Relaxed structures from a DFT study of Sc substituting for Al at the Σ3 (112)[1-10] symmetric tilt grain boundary in L12 Al3Sc

They can include metastable forms and reference structures, such as a clean host or a free molecule. Learned potentials proposed many of the starting structures, and made any amorphous part.

A periodic cell (Al179Sc61), relaxed in r2SCAN with the first 40 atoms held:
240
Lattice="11.5587 7.0782 0 -11.5587 7.0782 0 0 0 25.6101" pbc="T T T"
Sc 0 2.244 0.125
Sc 0 9.322 0.125
Al -7.167 4.613 0.354
Al -4.392 4.613 0.354
Al 4.392 4.613 0.354
Al 7.167 4.613 0.354
Al -1.486 4.699 0.416
Al 1.485 4.699 0.416
Al -1.486 11.777 0.416
Al 1.485 11.777 0.416
Sc -2.957 2.21 0.86
Sc 2.957 2.21 0.86
Al -5.78 9.195 0.866
Al 5.779 9.195 0.866
Sc -2.957 9.288 0.86
Sc 2.957 9.288 0.86
Al -10.169 7.025 1.826
Al -1.39 7.025 1.826
Al 1.39 7.025 1.826
Al 10.169 7.025 1.826
Al -7.186 6.944 1.862
Al -4.374 6.944 1.862
Al 4.373 6.943 1.862
Al 7.185 6.943 1.862
Al -5.78 4.835 23.697
Sc -2.883 4.805 23.654
Sc 2.883 4.805 23.654
Al 5.779 4.835 23.697
Sc -2.883 11.883 23.654
Sc 2.883 11.883 23.654
Al 0 4.733 23.753
Al 0 11.811 23.753
Al -9.997 7.127 24.718
Al -1.562 7.127 24.718
Al 1.562 7.127 24.718
Al 9.997 7.127 24.718
Al -7.208 7.172 24.718
Al -4.351 7.172 24.718
Al 4.351 7.172 24.718
Al 7.208 7.172 24.718
Al -2.896 4.559 2.742
Al 2.904 4.561 2.743
Al -2.898 11.64 2.742
Al 2.904 11.638 2.737
Sc -5.774 4.55 2.769
Sc 0.004 4.606 2.776
Sc 5.782 4.554 2.775
Sc 0.002 11.686 2.774
Al -1.419 2.21 3.413
Al 1.426 2.212 3.414
Al -1.419 9.287 3.409
Al 1.425 9.287 3.409
Al -7.22 9.268 3.468
Al -4.331 9.268 3.467
Al 4.339 9.265 3.467
Al 7.229 9.267 3.471
Sc -8.673 6.948 4.349
Al -5.773 6.945 4.342
Al 0.003 14.049 4.348
Sc -2.875 6.947 4.351
Sc 2.888 6.946 4.355
Al 5.784 6.944 4.351
Al 0.007 6.965 4.351
Sc 8.679 6.951 4.356
Al -7.219 4.583 5.207
Al -4.317 4.581 5.214
Al -1.435 4.599 5.224
Al 1.453 4.598 5.223
Al 4.339 4.588 5.226
Al 7.234 4.592 5.222
Al -1.436 11.684 5.219
Al 1.447 11.676 5.204
Al -2.872 2.227 5.993
Sc 0.007 2.236 5.983
Al 2.89 2.232 5.987
Sc -5.768 9.291 5.988
Al -2.869 9.308 5.977
Sc 0.007 9.312 5.972
Al 2.886 9.301 5.976
Sc 5.786 9.284 5.994
Al -7.224 6.924 6.826
Al -4.308 6.922 6.834
Al -10.123 6.94 6.858
Al -1.428 6.937 6.869
Al 1.447 6.934 6.871
Al 4.334 6.916 6.859
Al 7.239 6.927 6.858
Al 10.128 6.946 6.872
Al -5.774 4.547 7.705
Al 5.794 4.554 7.744
Sc 2.885 11.644 7.703
Sc -2.878 11.662 7.749
Al 0.004 11.671 7.743
Sc -2.885 4.575 7.774
Al 0.013 4.585 7.753
Sc 2.907 4.572 7.773
Al -1.411 2.212 8.492
Al 1.449 2.21 8.494
Al -7.21 9.261 8.454
Al -4.306 9.271 8.457
Al -1.423 9.29 8.473
Al 1.437 9.287 8.474
Al 4.331 9.256 8.46
Al 7.233 9.257 8.475
Al -8.637 6.904 9.32
Sc -5.745 6.9 9.26
Sc 5.78 6.898 9.338
Al -2.882 6.922 9.383
Sc 0.011 6.945 9.411
Al 2.904 6.915 9.391
Al 8.667 6.923 9.377
Sc 0.027 14.028 9.43
Al -7.173 4.532 10.239
Al -1.476 11.74 10.347
Al 1.514 4.639 10.39
Al 7.225 4.622 10.444
Al -1.467 4.653 10.383
Al 1.53 11.742 10.368
Al -4.351 4.635 10.51
Al 4.372 4.604 10.49
Sc -2.874 2.236 10.853
Sc 2.937 2.183 10.859
Al -5.731 9.232 10.857
Sc -2.87 9.316 10.851
Sc 2.889 9.309 10.851
Al 5.786 9.267 10.893
Al 0.007 9.396 10.942
Al 0.041 2.3 10.993
Al -7.134 6.746 11.671
Al 7.205 6.943 11.916
Al -4.36 6.958 11.936
Al -1.55 6.993 11.925
Al 1.553 6.996 11.928
Al 4.341 6.965 11.919
Al 9.984 6.998 11.922
Al -9.897 6.973 11.968
Sc 0.012 4.787 12.949
Sc -0.023 11.877 12.899
Al 4.505 2.847 13.031
Al -1.493 2.352 13.228
Al -1.478 9.434 13.223
Al 1.464 9.426 13.219
Al -4.395 9.462 13.172
Al 4.398 9.507 13.163
Al 7.158 9.564 13.152
Al 1.596 2.332 13.268
Sc 2.913 11.87 13.624
Sc -2.948 4.853 13.683
Al -5.801 4.982 13.69
Sc 2.922 4.952 13.733
Al 5.768 5.096 13.748
Sc -2.986 11.915 13.678
Sc -7.413 7.449 14.294
Al -1.412 7.139 14.648
Al 10.14 7.119 14.635
Al -10.292 7.066 14.66
Al -4.409 7.213 14.706
Al 1.359 7.154 14.663
Al 7.194 7.248 14.687
Al 4.362 7.259 14.707
Al -2.902 2.525 15.565
Sc -0.009 2.483 15.591
Al 2.91 2.634 15.646
Al -2.901 9.596 15.56
Sc -0.002 9.561 15.59
Al 2.897 9.613 15.562
Sc 5.779 9.618 15.595
Sc -5.77 9.7 15.59
Al -1.431 4.871 16.242
Al -7.219 4.966 16.209
Al 1.441 11.946 16.247
Al -1.431 11.951 16.231
Al -4.339 4.894 16.291
Al 1.404 4.899 16.268
Al 4.32 4.94 16.326
Al 7.231 4.917 16.309
Al -5.822 7.231 17.087
Al -0.02 0.116 17.174
Sc -8.706 7.242 17.183
Sc -2.895 7.209 17.18
Al -0.015 7.203 17.181
Sc 2.87 7.233 17.191
Al 5.778 7.23 17.185
Sc 8.672 7.213 17.181
Al -1.452 2.481 18.039
Al 1.429 2.492 18.049
Al -4.342 9.567 18.044
Al -1.452 9.555 18.037
Al 1.431 9.557 18.046
Al 4.324 9.581 18.041
Al 7.218 9.569 18.048
Al -7.224 9.577 18.057
Al -2.892 4.843 18.805
Sc -0.012 4.847 18.806
Sc -5.79 4.871 18.798
Al 2.873 4.857 18.816
Sc 5.775 4.868 18.825
Al -2.887 11.923 18.806
Sc -0.006 11.917 18.792
Al 2.878 11.93 18.786
Al -10.127 7.212 19.686
Al -7.238 7.228 19.661
Al -4.343 7.226 19.663
Al -1.449 7.212 19.688
Al 1.432 7.213 19.693
Al 4.323 7.23 19.68
Al 7.23 7.225 19.681
Al 10.112 7.208 19.689
Sc -2.898 2.486 20.584
Al -0.007 2.476 20.569
Sc 2.888 2.489 20.587
Al -5.784 9.588 20.574
Sc -2.902 9.562 20.58
Al -0.007 9.555 20.564
Sc 2.888 9.568 20.578
Al 5.775 9.587 20.567
Al -7.232 4.877 21.276
Al -4.336 4.876 21.277
Al -1.44 4.851 21.291
Al 1.426 4.852 21.294
Al 4.327 4.88 21.286
Al 7.228 4.877 21.283
Al -1.435 11.925 21.29
Al 1.429 11.93 21.286
Sc -5.785 7.218 22.14
Sc 5.779 7.22 22.15
Sc -0.002 0.107 22.218
Al -8.658 7.212 22.196
Al -2.91 7.212 22.195
Sc -0.005 7.186 22.22
Al 2.901 7.215 22.198
Al 8.654 7.212 22.198
Al -1.497 2.386 23.188
Al 1.493 2.386 23.191
Al -1.5 9.465 23.186
Al 1.493 9.466 23.187
Al -7.201 9.498 23.298
Al -4.363 9.498 23.302
Al 4.356 9.499 23.301
Al 7.196 9.5 23.302

A periodic cell (Al179Sc61), relaxed in r2SCAN with the first 40 atoms held:
240
Lattice="11.5587 7.0782 0 -11.5587 7.0782 0 0 0 25.6101" pbc="T T T"
Sc 0 2.244 0.125
Sc 0 9.322 0.125
Al -7.167 4.613 0.354
Al -4.392 4.613 0.354
Al 4.392 4.613 0.354
Al 7.167 4.613 0.354
Al -1.486 4.699 0.416
Al 1.485 4.699 0.416
Al -1.486 11.777 0.416
Al 1.485 11.777 0.416
Sc -2.957 2.21 0.86
Sc 2.957 2.21 0.86
Al -5.78 9.195 0.866
Al 5.779 9.195 0.866
Sc -2.957 9.288 0.86
Sc 2.957 9.288 0.86
Al -10.169 7.025 1.826
Al -1.39 7.025 1.826
Al 1.39 7.025 1.826
Al 10.169 7.025 1.826
Al -7.186 6.944 1.862
Al -4.374 6.944 1.862
Al 4.373 6.943 1.862
Al 7.185 6.943 1.862
Al -5.78 4.835 23.697
Sc -2.883 4.805 23.654
Sc 2.883 4.805 23.654
Al 5.779 4.835 23.697
Sc -2.883 11.883 23.654
Sc 2.883 11.883 23.654
Al 0 4.733 23.753
Al 0 11.811 23.753
Al -9.997 7.127 24.718
Al -1.562 7.127 24.718
Al 1.562 7.127 24.718
Al 9.997 7.127 24.718
Al -7.208 7.172 24.718
Al -4.351 7.172 24.718
Al 4.351 7.172 24.718
Al 7.208 7.172 24.718
Al -2.9 4.586 2.745
Al 2.901 4.582 2.741
Al -2.899 11.661 2.742
Al 2.902 11.664 2.744
Sc -5.778 4.575 2.781
Sc 0 4.626 2.777
Sc 5.78 4.572 2.774
Sc 0.002 11.705 2.777
Al -1.421 2.232 3.401
Al 1.423 2.233 3.403
Al -1.422 9.309 3.401
Al 1.422 9.312 3.402
Al -7.221 9.292 3.468
Al -4.336 9.293 3.47
Al 4.336 9.293 3.464
Al 7.224 9.294 3.465
Al -0.004 6.999 4.345
Sc 2.881 6.984 4.348
Al 5.78 6.982 4.345
Sc 8.68 6.986 4.349
Al 0.005 14.078 4.346
Sc -8.671 6.987 4.361
Al -5.779 6.984 4.358
Sc -2.886 6.988 4.362
Al -7.222 4.639 5.23
Al -4.332 4.639 5.229
Al -1.447 4.646 5.218
Al 1.44 4.645 5.213
Al 4.334 4.635 5.217
Al 7.229 4.636 5.216
Al -1.438 11.724 5.215
Al 1.45 11.723 5.218
Al -2.88 2.28 5.978
Sc 0.002 2.281 5.968
Al 2.888 2.279 5.994
Sc -5.778 9.349 6.002
Sc 5.781 9.345 5.989
Al -2.885 9.357 5.994
Sc -0.001 9.36 5.967
Al 2.884 9.359 5.978
Al 4.327 6.988 6.84
Al 7.234 6.989 6.841
Al -10.114 6.998 6.862
Al -7.23 7.001 6.873
Al -4.326 7.001 6.873
Al -1.441 6.999 6.862
Al 1.436 7 6.858
Al 10.126 7.002 6.859
Al -5.777 4.63 7.749
Al 5.781 4.626 7.749
Al -0.009 4.655 7.737
Sc 2.882 4.651 7.725
Sc -2.878 11.73 7.728
Al 0.012 11.733 7.737
Sc -2.896 4.65 7.759
Sc 2.9 11.727 7.76
Al -1.432 2.284 8.471
Al 1.435 2.288 8.467
Al 4.329 9.335 8.458
Al 7.233 9.335 8.46
Al -7.218 9.361 8.527
Al -4.341 9.362 8.529
Al -1.431 9.365 8.467
Al 1.435 9.364 8.472
Sc 5.781 7.005 9.308
Al -8.643 7.004 9.399
Sc -5.779 6.99 9.351
Al -2.912 7.005 9.399
Sc -0.017 7.026 9.392
Al 2.893 6.99 9.365
Al 8.668 6.991 9.366
Sc 0.02 14.105 9.393
Al 1.442 4.732 10.306
Al -1.438 11.812 10.309
Al -1.501 4.724 10.355
Al 4.283 4.75 10.392
Al 7.277 4.753 10.392
Al 1.504 11.802 10.354
Al -7.197 4.694 10.468
Al -4.357 4.695 10.473
Sc -2.887 2.307 10.844
Sc 2.891 9.384 10.844
Sc 2.791 2.329 10.884
Al -0.038 2.378 10.939
Sc -2.79 9.409 10.884
Al 5.782 9.369 10.881
Al 0.041 9.456 10.94
Sc -5.778 9.542 11.196
Al -10.001 7.029 11.928
Al -7.206 6.997 11.929
Al -4.35 6.998 11.929
Al -1.555 7.028 11.928
Al 1.568 7.037 11.887
Al 4.356 7.015 11.887
Al 7.204 7.014 11.885
Al 9.993 7.036 11.888
Sc 0.009 4.82 12.899
Sc -0.003 11.898 12.901
Al -1.494 2.363 13.23
Al 1.5 9.442 13.231
Al 4.392 9.517 13.162
Al 7.17 9.517 13.162
Al 1.383 2.351 13.264
Al -7.426 9.326 13.314
Al -4.131 9.327 13.314
Al -1.379 9.427 13.262
Al 5.781 4.813 13.542
Sc 2.976 4.801 13.599
Sc -2.974 11.879 13.595
Sc -2.955 4.848 13.663
Al -5.778 4.927 13.672
Sc 2.959 11.924 13.663
Al 1.408 7.086 14.608
Al 10.154 7.088 14.608
Al 4.381 7.151 14.629
Al 7.182 7.15 14.629
Al -10.176 7.101 14.652
Al -7.174 7.105 14.743
Al -4.381 7.106 14.743
Al -1.377 7.102 14.652
Sc -0.043 2.412 15.624
Al -2.914 2.469 15.551
Al 2.845 2.467 15.607
Sc -5.777 9.523 15.562
Al -2.843 9.546 15.605
Sc 0.044 9.49 15.623
Al 2.915 9.546 15.552
Sc 5.781 9.546 15.579
Al -1.425 4.819 16.227
Al 1.418 4.815 16.192
Al 4.342 4.824 16.24
Al 7.22 4.825 16.239
Al -1.415 11.893 16.192
Al 1.428 11.898 16.227
Al -7.229 4.823 16.304
Al -4.328 4.824 16.303
Sc 2.894 7.147 17.148
Al 5.781 7.147 17.141
Sc 8.665 7.149 17.149
Al -0.013 0.053 17.167
Sc -8.689 7.143 17.198
Sc -2.868 7.145 17.197
Al 0.014 7.131 17.167
Al -5.778 7.159 17.197
Al -1.462 2.422 18.043
Al -7.228 9.51 18.03
Al -4.331 9.509 18.031
Al -1.427 9.494 18.049
Al 1.462 9.499 18.042
Al 4.338 9.505 18.033
Al 7.22 9.506 18.035
Al 1.427 2.415 18.051
Sc -5.779 4.808 18.822
Al -2.881 4.791 18.809
Sc 0.003 4.787 18.785
Al 2.884 4.792 18.783
Sc 5.78 4.808 18.79
Al -2.883 11.869 18.782
Sc -0.001 11.865 18.785
Al 2.88 11.869 18.808
Al -10.124 7.16 19.689
Al -7.233 7.177 19.679
Al -4.325 7.178 19.679
Al -1.434 7.161 19.688
Al 1.447 7.16 19.675
Al 4.329 7.172 19.658
Al 7.23 7.172 19.658
Al 10.112 7.162 19.675
Sc -2.899 2.449 20.573
Al -0.005 2.441 20.564
Sc 2.892 2.45 20.57
Al -5.779 9.548 20.557
Sc -2.892 9.529 20.568
Al 0.005 9.519 20.563
Sc 2.898 9.526 20.572
Al 5.779 9.543 20.558
Al -7.228 4.84 21.287
Al -4.329 4.84 21.285
Al -1.429 4.815 21.291
Al 1.434 4.818 21.285
Al 4.331 4.841 21.275
Al 7.229 4.842 21.273
Al -1.434 11.896 21.285
Al 1.429 11.893 21.29
Sc -5.778 7.198 22.145
Sc 5.78 7.196 22.139
Sc -0.002 0.086 22.215
Al -8.657 7.195 22.194
Al -2.901 7.195 22.193
Sc 0.002 7.164 22.215
Al 2.904 7.191 22.188
Al 8.654 7.192 22.189
Al -1.494 2.379 23.178
Al 1.492 2.38 23.178
Al -1.494 9.458 23.179
Al 1.494 9.457 23.178
Al -7.201 9.492 23.288
Al -4.359 9.493 23.288
Al 4.359 9.49 23.285
Al 7.198 9.492 23.286

A periodic cell (Al179Sc61), relaxed in r2SCAN with the first 40 atoms held:
240
Lattice="11.5587 7.0782 0 -11.5587 7.0782 0 0 0 25.6101" pbc="T T T"
Sc 0 2.244 0.125
Sc 0 9.322 0.125
Al -7.167 4.613 0.354
Al -4.392 4.613 0.354
Al 4.392 4.613 0.354
Al 7.167 4.613 0.354
Al -1.486 4.699 0.416
Al 1.485 4.699 0.416
Al -1.486 11.777 0.416
Al 1.485 11.777 0.416
Sc -2.957 2.21 0.86
Sc 2.957 2.21 0.86
Al -5.78 9.195 0.866
Al 5.779 9.195 0.866
Sc -2.957 9.288 0.86
Sc 2.957 9.288 0.86
Al -10.169 7.025 1.826
Al -1.39 7.025 1.826
Al 1.39 7.025 1.826
Al 10.169 7.025 1.826
Al -7.186 6.944 1.862
Al -4.374 6.944 1.862
Al 4.373 6.943 1.862
Al 7.185 6.943 1.862
Al -5.78 4.835 23.697
Sc -2.883 4.805 23.654
Sc 2.883 4.805 23.654
Al 5.779 4.835 23.697
Sc -2.883 11.883 23.654
Sc 2.883 11.883 23.654
Al 0 4.733 23.753
Al 0 11.811 23.753
Al -9.997 7.127 24.718
Al -1.562 7.127 24.718
Al 1.562 7.127 24.718
Al 9.997 7.127 24.718
Al -7.208 7.172 24.718
Al -4.351 7.172 24.718
Al 4.351 7.172 24.718
Al 7.208 7.172 24.718
Al -2.897 4.566 2.747
Al 2.903 4.565 2.742
Al -2.897 11.644 2.742
Al 2.903 11.645 2.743
Sc -5.776 4.556 2.774
Sc 0.002 4.611 2.78
Sc 5.784 4.555 2.772
Sc 0.002 11.688 2.775
Al -1.421 2.215 3.41
Al 1.425 2.216 3.411
Al -1.419 9.29 3.41
Al 1.425 9.294 3.408
Al -7.219 9.272 3.468
Al -4.33 9.271 3.469
Al 4.338 9.272 3.468
Al 7.228 9.275 3.471
Al 0.004 6.975 4.348
Al 5.783 6.953 4.347
Al 0.003 14.053 4.348
Sc -8.671 6.957 4.354
Al -5.773 6.95 4.352
Sc -2.877 6.955 4.36
Sc 2.886 6.956 4.354
Sc 8.677 6.958 4.353
Al -7.219 4.601 5.223
Al -4.326 4.599 5.226
Al -1.437 4.608 5.232
Al 1.446 4.609 5.227
Al 4.343 4.598 5.213
Al 7.236 4.598 5.218
Al -1.438 11.689 5.216
Al 1.448 11.689 5.216
Al -2.876 2.242 5.985
Sc 0.004 2.246 5.981
Al 2.888 2.238 5.986
Sc -5.768 9.3 5.991
Al -2.873 9.316 5.986
Sc 0.006 9.32 5.975
Al 2.886 9.32 5.982
Sc 5.784 9.304 5.992
Al -7.216 6.931 6.847
Al 4.336 6.946 6.849
Al -4.318 6.935 6.861
Al -1.43 6.944 6.877
Al 1.442 6.949 6.867
Al 7.237 6.939 6.854
Al -10.115 6.955 6.864
Al 10.123 6.953 6.861
Al -5.773 4.575 7.743
Sc 2.931 4.589 7.722
Al 5.806 4.576 7.731
Al 0.006 11.678 7.74
Sc -2.888 4.587 7.774
Al 0.025 4.593 7.821
Sc -2.879 11.67 7.754
Sc 2.899 11.67 7.751
Al -7.202 9.274 8.448
Al -1.43 2.219 8.477
Al 1.437 2.251 8.502
Al -4.31 9.278 8.469
Al -1.429 9.312 8.47
Al 1.441 9.314 8.475
Al 4.331 9.284 8.464
Al 7.228 9.275 8.465
Sc -5.775 6.927 9.336
Sc 5.785 6.934 9.327
Al 2.902 6.964 9.325
Al -8.654 6.915 9.354
Al -2.9 6.927 9.396
Al 8.654 6.93 9.379
Sc -0.015 7.008 9.415
Sc -0.001 14.021 9.392
Al 4.472 4.563 10.386
Al -1.46 4.668 10.413
Al -1.48 11.756 10.36
Al 1.504 11.757 10.378
Al -7.195 4.634 10.46
Al -4.346 4.648 10.499
Al 7.224 4.636 10.484
Sc 1.63 4.694 10.617
Sc -2.906 2.241 10.842
Sc 2.954 2.161 10.823
Sc -2.858 9.33 10.849
Al -0.014 2.28 10.936
Al -5.732 9.279 10.898
Sc 2.884 9.335 10.851
Al 5.769 9.3 10.894
Al 0.005 9.436 10.958
Al -7.189 6.94 11.921
Al 4.284 6.886 11.881
Al -10.004 7.019 11.915
Al -4.352 6.971 11.924
Al -1.581 7.021 11.938
Al 7.185 6.959 11.922
Al 9.992 7.018 11.91
Al 1.502 7.094 12.026
Sc -0.008 11.912 12.932
Sc -0.074 4.882 13.134
Al -7.157 9.563 13.148
Al -1.509 2.372 13.215
Al 1.491 2.468 13.153
Al -4.376 9.549 13.162
Al -1.488 9.469 13.233
Al 1.48 9.477 13.244
Al 4.382 9.53 13.16
Al 7.152 9.536 13.159
Sc -2.988 4.872 13.694
Sc 2.935 4.894 13.732
Al -5.795 4.965 13.679
Al 5.773 4.975 13.691
Sc 2.946 11.949 13.671
Sc -2.964 11.955 13.681
Al 10.165 7.139 14.633
Al -10.172 7.16 14.613
Al -7.193 7.228 14.665
Al -4.387 7.224 14.678
Al -1.411 7.163 14.656
Al 1.378 7.178 14.714
Al 4.364 7.227 14.671
Al 7.179 7.221 14.678
Al 2.888 2.515 15.531
Al -2.911 2.514 15.553
Sc -0.007 2.479 15.566
Sc -5.786 9.611 15.583
Al -2.909 9.599 15.561
Sc -0.015 9.573 15.608
Al 2.889 9.598 15.571
Sc 5.769 9.605 15.586
Al -1.429 4.876 16.222
Al 1.407 4.875 16.244
Al -1.434 11.954 16.229
Al 1.412 11.962 16.216
Al -7.232 4.892 16.281
Al -4.346 4.888 16.29
Al 4.324 4.887 16.3
Al 7.213 4.891 16.288
Al -0.01 0.116 17.157
Sc -8.687 7.209 17.154
Al -5.791 7.21 17.165
Sc -2.898 7.206 17.179
Al -0.012 7.195 17.178
Sc 2.88 7.206 17.189
Al 5.774 7.207 17.17
Sc 8.667 7.204 17.17
Al -1.453 2.474 18.025
Al 1.434 2.473 18.026
Al -7.236 9.558 18.035
Al -4.344 9.559 18.041
Al -1.454 9.55 18.044
Al 1.437 9.553 18.046
Al 4.326 9.559 18.043
Al 7.216 9.557 18.041
Al -2.89 4.835 18.8
Sc -0.01 4.835 18.795
Al 2.872 4.838 18.807
Sc -5.786 4.854 18.809
Sc 5.771 4.853 18.814
Al -2.89 11.917 18.802
Sc -0.007 11.916 18.788
Al 2.874 11.919 18.794
Al -10.127 7.204 19.674
Al -7.239 7.216 19.666
Al -4.337 7.216 19.673
Al -1.448 7.203 19.687
Al 1.432 7.202 19.688
Al 4.323 7.216 19.677
Al 7.226 7.215 19.671
Al 10.113 7.204 19.677
Sc -2.898 2.479 20.575
Al -0.006 2.469 20.555
Sc 2.886 2.478 20.574
Al -5.788 9.573 20.56
Sc -2.902 9.558 20.578
Al -0.006 9.551 20.564
Sc 2.889 9.559 20.579
Al 5.775 9.576 20.564
Al -1.435 4.841 21.289
Al 1.427 4.843 21.289
Al -7.233 4.869 21.279
Al -4.333 4.869 21.279
Al 4.325 4.867 21.282
Al 7.225 4.868 21.28
Al -1.436 11.923 21.286
Al 1.428 11.925 21.286
Sc -5.783 7.214 22.145
Sc 5.777 7.214 22.146
Sc -0.003 0.104 22.212
Al -8.659 7.208 22.192
Al -2.907 7.209 22.194
Sc -0.003 7.182 22.217
Al 2.9 7.208 22.196
Al 8.653 7.209 22.194
Al -1.496 2.386 23.182
Al 1.491 2.386 23.182
Al -1.497 9.464 23.185
Al 1.491 9.464 23.185
Al -7.203 9.496 23.291
Al -4.363 9.498 23.297
Al 4.357 9.497 23.297
Al 7.197 9.497 23.296
